Relaxed structures from a DFT study of atomic O adsorbed on Ir(111) precovered with 13.6 F per nm²

They can include metastable forms and reference structures, such as a clean host or a free molecule. Learned potentials proposed many of the starting structures, and made any amorphous part.

A slab (F14Ir96O), relaxed in rev-vdW-DF2 with the first 64 atoms held:
111
Lattice="10.9144 0 0 -5.4572 9.4522 0 0 0 27.5" pbc="T T F"
Ir 1.364 0.788 6
Ir 4.093 0.788 6
Ir 6.822 0.788 6
Ir 9.55 0.788 6
Ir 0 3.151 6
Ir 2.729 3.151 6
Ir 5.457 3.151 6
Ir 8.186 3.151 6
Ir -1.364 5.514 6
Ir 1.364 5.514 6
Ir 4.093 5.514 6
Ir 6.822 5.514 6
Ir -2.729 7.877 6
Ir 0 7.877 6
Ir 2.729 7.877 6
Ir 5.457 7.877 6
Ir 0 0 8.228
Ir 2.729 0 8.228
Ir 5.457 0 8.228
Ir 8.186 0 8.228
Ir -1.364 2.363 8.228
Ir 1.364 2.363 8.228
Ir 4.093 2.363 8.228
Ir 6.822 2.363 8.228
Ir -2.729 4.726 8.228
Ir 0 4.726 8.228
Ir 2.729 4.726 8.228
Ir 5.457 4.726 8.228
Ir -4.093 7.089 8.228
Ir -1.364 7.089 8.228
Ir 1.364 7.089 8.228
Ir 4.093 7.089 8.228
Ir 0 1.575 10.456
Ir 2.729 1.575 10.456
Ir 5.457 1.575 10.456
Ir 8.186 1.575 10.456
Ir -1.364 3.938 10.456
Ir 1.364 3.938 10.456
Ir 4.093 3.938 10.456
Ir 6.822 3.938 10.456
Ir -2.729 6.301 10.456
Ir 0 6.301 10.456
Ir 2.729 6.301 10.456
Ir 5.457 6.301 10.456
Ir -4.093 8.665 10.456
Ir -1.364 8.665 10.456
Ir 1.364 8.665 10.456
Ir 4.093 8.665 10.456
Ir 1.364 0.788 12.684
Ir 4.093 0.788 12.684
Ir 6.822 0.788 12.684
Ir 9.55 0.788 12.684
Ir 0 3.151 12.684
Ir 2.729 3.151 12.684
Ir 5.457 3.151 12.684
Ir 8.186 3.151 12.684
Ir -1.364 5.514 12.684
Ir 1.364 5.514 12.684
Ir 4.093 5.514 12.684
Ir 6.822 5.514 12.684
Ir -2.729 7.877 12.684
Ir 0 7.877 12.684
Ir 2.729 7.877 12.684
Ir 5.457 7.877 12.684
Ir 1.367 2.338 14.918
Ir 4.097 2.349 14.945
Ir 6.83 2.349 14.945
Ir 9.557 2.341 14.918
Ir 0.005 4.735 14.86
Ir 2.747 4.715 14.924
Ir 5.463 4.711 14.945
Ir 8.179 4.719 14.923
Ir -1.363 7.089 14.936
Ir 1.376 7.085 14.937
Ir 4.103 7.077 14.946
Ir 6.825 7.079 14.947
Ir 0.006 9.442 14.943
Ir 2.745 9.44 14.949
Ir 0.008 -0.001 14.971
Ir -2.732 9.442 14.951
Ir 2.735 1.566 17.102
Ir 5.464 1.565 17.092
Ir 8.195 1.565 17.105
Ir -1.347 3.939 17.061
Ir 1.36 3.942 17.057
Ir 4.075 3.92 17.087
Ir 6.857 3.921 17.09
Ir -2.702 6.259 17.084
Ir 0.007 6.291 17.082
Ir 2.719 6.258 17.089
Ir 5.465 6.273 17.093
Ir -4.075 8.634 17.102
Ir -1.356 8.649 17.092
Ir 1.372 8.646 17.088
Ir 4.093 8.636 17.098
Ir 0.008 1.548 17.306
O 0.009 3.351 18.398
F 2.728 1.587 18.999
F 5.469 1.563 18.982
F 8.209 1.585 19.002
F 4.074 3.916 18.984
F 6.865 3.916 18.987
F -2.676 6.223 18.982
F 0.008 6.205 18.984
F 2.702 6.222 18.985
F 5.471 6.255 18.981
F -4.005 8.525 18.985
F 4.03 8.526 18.982
F -1.342 8.639 18.982
F 1.365 8.639 18.978
F 0.01 1.066 19.149

A slab (F14Ir96O), relaxed in rev-vdW-DF2 with the first 64 atoms held:
111
Lattice="10.9144 0 0 -5.4572 9.4522 0 0 0 27.5" pbc="T T F"
Ir 1.364 0.788 6
Ir 4.093 0.788 6
Ir 6.822 0.788 6
Ir 9.55 0.788 6
Ir 0 3.151 6
Ir 2.729 3.151 6
Ir 5.457 3.151 6
Ir 8.186 3.151 6
Ir -1.364 5.514 6
Ir 1.364 5.514 6
Ir 4.093 5.514 6
Ir 6.822 5.514 6
Ir -2.729 7.877 6
Ir 0 7.877 6
Ir 2.729 7.877 6
Ir 5.457 7.877 6
Ir 0 0 8.228
Ir 2.729 0 8.228
Ir 5.457 0 8.228
Ir 8.186 0 8.228
Ir -1.364 2.363 8.228
Ir 1.364 2.363 8.228
Ir 4.093 2.363 8.228
Ir 6.822 2.363 8.228
Ir -2.729 4.726 8.228
Ir 0 4.726 8.228
Ir 2.729 4.726 8.228
Ir 5.457 4.726 8.228
Ir -4.093 7.089 8.228
Ir -1.364 7.089 8.228
Ir 1.364 7.089 8.228
Ir 4.093 7.089 8.228
Ir 0 1.575 10.456
Ir 2.729 1.575 10.456
Ir 5.457 1.575 10.456
Ir 8.186 1.575 10.456
Ir -1.364 3.938 10.456
Ir 1.364 3.938 10.456
Ir 4.093 3.938 10.456
Ir 6.822 3.938 10.456
Ir -2.729 6.301 10.456
Ir 0 6.301 10.456
Ir 2.729 6.301 10.456
Ir 5.457 6.301 10.456
Ir -4.093 8.665 10.456
Ir -1.364 8.665 10.456
Ir 1.364 8.665 10.456
Ir 4.093 8.665 10.456
Ir 1.364 0.788 12.684
Ir 4.093 0.788 12.684
Ir 6.822 0.788 12.684
Ir 9.55 0.788 12.684
Ir 0 3.151 12.684
Ir 2.729 3.151 12.684
Ir 5.457 3.151 12.684
Ir 8.186 3.151 12.684
Ir -1.364 5.514 12.684
Ir 1.364 5.514 12.684
Ir 4.093 5.514 12.684
Ir 6.822 5.514 12.684
Ir -2.729 7.877 12.684
Ir 0 7.877 12.684
Ir 2.729 7.877 12.684
Ir 5.457 7.877 12.684
Ir 8.189 0.012 14.878
Ir 1.372 2.346 14.944
Ir 4.099 2.347 14.944
Ir -1.349 2.363 14.936
Ir 6.82 2.365 14.934
Ir -2.723 4.727 14.942
Ir 0.007 4.72 14.941
Ir 2.734 4.701 14.93
Ir 5.461 4.72 14.943
Ir -1.353 7.085 14.946
Ir 1.372 7.08 14.93
Ir 4.097 7.082 14.928
Ir 6.821 7.086 14.946
Ir -5.452 9.443 14.935
Ir 0.003 9.446 14.935
Ir -2.723 9.438 14.955
Ir -0.005 1.551 17.094
Ir 2.738 1.555 17.098
Ir 5.48 1.551 17.094
Ir 8.191 1.625 17.064
Ir -1.349 3.942 17.089
Ir 1.366 3.913 17.091
Ir 4.104 3.911 17.089
Ir 6.823 3.944 17.087
Ir 2.738 6.235 17.065
Ir -2.723 6.306 17.093
Ir 0.019 6.308 17.095
Ir 5.451 6.307 17.098
Ir -4.124 8.656 17.098
Ir -1.318 8.651 17.098
Ir 1.431 8.655 17.157
Ir 4.047 8.659 17.157
O 2.74 8.639 18.585
F -0.02 1.529 18.99
F 2.743 1.549 18.986
F 5.501 1.534 18.99
F 8.196 1.649 18.965
F -1.346 3.949 18.978
F 1.367 3.9 18.98
F 4.114 3.9 18.979
F 6.828 3.948 18.976
F 2.742 6.183 18.965
F -2.718 6.306 18.982
F 0.047 6.317 18.991
F 5.438 6.311 18.993
F -4.114 8.657 18.994
F -1.315 8.654 18.994

A slab (F14Ir96O), relaxed in rev-vdW-DF2 with the first 64 atoms held:
111
Lattice="10.9144 0 0 -5.4572 9.4522 0 0 0 27.5" pbc="T T F"
Ir 1.364 0.788 6
Ir 4.093 0.788 6
Ir 6.822 0.788 6
Ir 9.55 0.788 6
Ir 0 3.151 6
Ir 2.729 3.151 6
Ir 5.457 3.151 6
Ir 8.186 3.151 6
Ir -1.364 5.514 6
Ir 1.364 5.514 6
Ir 4.093 5.514 6
Ir 6.822 5.514 6
Ir -2.729 7.877 6
Ir 0 7.877 6
Ir 2.729 7.877 6
Ir 5.457 7.877 6
Ir 0 0 8.228
Ir 2.729 0 8.228
Ir 5.457 0 8.228
Ir 8.186 0 8.228
Ir -1.364 2.363 8.228
Ir 1.364 2.363 8.228
Ir 4.093 2.363 8.228
Ir 6.822 2.363 8.228
Ir -2.729 4.726 8.228
Ir 0 4.726 8.228
Ir 2.729 4.726 8.228
Ir 5.457 4.726 8.228
Ir -4.093 7.089 8.228
Ir -1.364 7.089 8.228
Ir 1.364 7.089 8.228
Ir 4.093 7.089 8.228
Ir 0 1.575 10.456
Ir 2.729 1.575 10.456
Ir 5.457 1.575 10.456
Ir 8.186 1.575 10.456
Ir -1.364 3.938 10.456
Ir 1.364 3.938 10.456
Ir 4.093 3.938 10.456
Ir 6.822 3.938 10.456
Ir -2.729 6.301 10.456
Ir 0 6.301 10.456
Ir 2.729 6.301 10.456
Ir 5.457 6.301 10.456
Ir -4.093 8.665 10.456
Ir -1.364 8.665 10.456
Ir 1.364 8.665 10.456
Ir 4.093 8.665 10.456
Ir 1.364 0.788 12.684
Ir 4.093 0.788 12.684
Ir 6.822 0.788 12.684
Ir 9.55 0.788 12.684
Ir 0 3.151 12.684
Ir 2.729 3.151 12.684
Ir 5.457 3.151 12.684
Ir 8.186 3.151 12.684
Ir -1.364 5.514 12.684
Ir 1.364 5.514 12.684
Ir 4.093 5.514 12.684
Ir 6.822 5.514 12.684
Ir -2.729 7.877 12.684
Ir 0 7.877 12.684
Ir 2.729 7.877 12.684
Ir 5.457 7.877 12.684
Ir 8.19 0.009 14.859
Ir -1.354 2.359 14.937
Ir 1.374 2.351 14.946
Ir 4.096 2.353 14.947
Ir 6.822 2.362 14.935
Ir 0.015 4.714 14.949
Ir 8.19 4.716 14.943
Ir -1.357 7.074 14.945
Ir 1.371 7.067 14.919
Ir 4.094 7.064 14.918
Ir 6.825 7.075 14.944
Ir -5.439 9.441 14.923
Ir -2.724 9.437 14.944
Ir -0.008 9.445 14.922
Ir 2.736 4.725 14.97
Ir 5.453 4.715 14.95
Ir -0.01 1.532 17.088
Ir 2.736 1.548 17.093
Ir 5.484 1.534 17.083
Ir 8.192 1.565 17.08
Ir -1.358 3.92 17.088
Ir 1.363 3.909 17.098
Ir 4.11 3.907 17.101
Ir 6.829 3.923 17.092
Ir -2.723 6.291 17.091
Ir 0.008 6.291 17.104
Ir 5.463 6.292 17.101
Ir -4.112 8.646 17.087
Ir -1.329 8.647 17.09
Ir 1.38 8.666 17.061
Ir 4.089 8.669 17.058
Ir 2.735 6.273 17.306
O 2.736 8.078 18.396
F -0.028 1.495 18.984
F 2.741 1.528 18.98
F 5.51 1.496 18.981
F 8.194 1.471 18.982
F 1.301 3.8 18.981
F 4.179 3.798 18.985
F -1.365 3.911 18.977
F 6.843 3.912 18.981
F -2.719 6.288 18.981
F 0.021 6.31 19.001
F 5.456 6.312 18.999
F -4.113 8.642 18.983
F -1.323 8.641 18.986
F 2.737 5.79 19.149

A slab (F14Ir96O), relaxed in rev-vdW-DF2 with the first 64 atoms held:
111
Lattice="10.9144 0 0 -5.4572 9.4522 0 0 0 27.5" pbc="T T F"
Ir 1.364 0.788 6
Ir 4.093 0.788 6
Ir 6.822 0.788 6
Ir 9.55 0.788 6
Ir 0 3.151 6
Ir 2.729 3.151 6
Ir 5.457 3.151 6
Ir 8.186 3.151 6
Ir -1.364 5.514 6
Ir 1.364 5.514 6
Ir 4.093 5.514 6
Ir 6.822 5.514 6
Ir -2.729 7.877 6
Ir 0 7.877 6
Ir 2.729 7.877 6
Ir 5.457 7.877 6
Ir 0 0 8.228
Ir 2.729 0 8.228
Ir 5.457 0 8.228
Ir 8.186 0 8.228
Ir -1.364 2.363 8.228
Ir 1.364 2.363 8.228
Ir 4.093 2.363 8.228
Ir 6.822 2.363 8.228
Ir -2.729 4.726 8.228
Ir 0 4.726 8.228
Ir 2.729 4.726 8.228
Ir 5.457 4.726 8.228
Ir -4.093 7.089 8.228
Ir -1.364 7.089 8.228
Ir 1.364 7.089 8.228
Ir 4.093 7.089 8.228
Ir 0 1.575 10.456
Ir 2.729 1.575 10.456
Ir 5.457 1.575 10.456
Ir 8.186 1.575 10.456
Ir -1.364 3.938 10.456
Ir 1.364 3.938 10.456
Ir 4.093 3.938 10.456
Ir 6.822 3.938 10.456
Ir -2.729 6.301 10.456
Ir 0 6.301 10.456
Ir 2.729 6.301 10.456
Ir 5.457 6.301 10.456
Ir -4.093 8.665 10.456
Ir -1.364 8.665 10.456
Ir 1.364 8.665 10.456
Ir 4.093 8.665 10.456
Ir 1.364 0.788 12.684
Ir 4.093 0.788 12.684
Ir 6.822 0.788 12.684
Ir 9.55 0.788 12.684
Ir 0 3.151 12.684
Ir 2.729 3.151 12.684
Ir 5.457 3.151 12.684
Ir 8.186 3.151 12.684
Ir -1.364 5.514 12.684
Ir 1.364 5.514 12.684
Ir 4.093 5.514 12.684
Ir 6.822 5.514 12.684
Ir -2.729 7.877 12.684
Ir 0 7.877 12.684
Ir 2.729 7.877 12.684
Ir 5.457 7.877 12.684
Ir -1.353 2.359 14.942
Ir 1.371 2.36 14.942
Ir 4.099 2.353 14.94
Ir 6.835 2.353 14.942
Ir -2.718 4.72 14.941
Ir 2.738 4.718 14.941
Ir 5.466 4.704 14.91
Ir -4.065 7.095 14.91
Ir 4.084 7.094 14.908
Ir -5.448 9.448 14.935
Ir -2.717 9.448 14.94
Ir 0.011 9.445 14.949
Ir 2.735 9.449 14.941
Ir 0.01 4.736 14.951
Ir -1.34 7.077 14.95
Ir 1.355 7.074 14.951
Ir 5.47 6.295 17.032
Ir 0.012 1.565 17.088
Ir 2.743 1.568 17.088
Ir 5.472 1.571 17.094
Ir 8.199 1.569 17.094
Ir -1.364 3.928 17.089
Ir 1.39 3.925 17.093
Ir 4.119 3.945 17.093
Ir 6.822 3.948 17.087
Ir -2.75 6.294 17.09
Ir 2.777 6.29 17.089
Ir -4.09 8.642 17.09
Ir 4.117 8.639 17.084
Ir -1.358 8.666 17.097
Ir 1.383 8.666 17.092
Ir 0.015 6.294 17.191
O 0.019 6.292 18.924
F 0.018 1.561 18.977
F 2.746 1.565 18.979
F 5.476 1.57 18.983
F 8.206 1.565 18.983
F -1.353 3.933 18.983
F 1.388 3.932 18.986
F 4.141 3.967 18.989
F 6.814 3.969 18.985
F -2.761 6.294 18.991
F 2.796 6.292 18.99
F -4.102 8.612 18.986
F 1.389 8.649 18.986
F 4.134 8.613 18.981
F -1.352 8.65 18.99
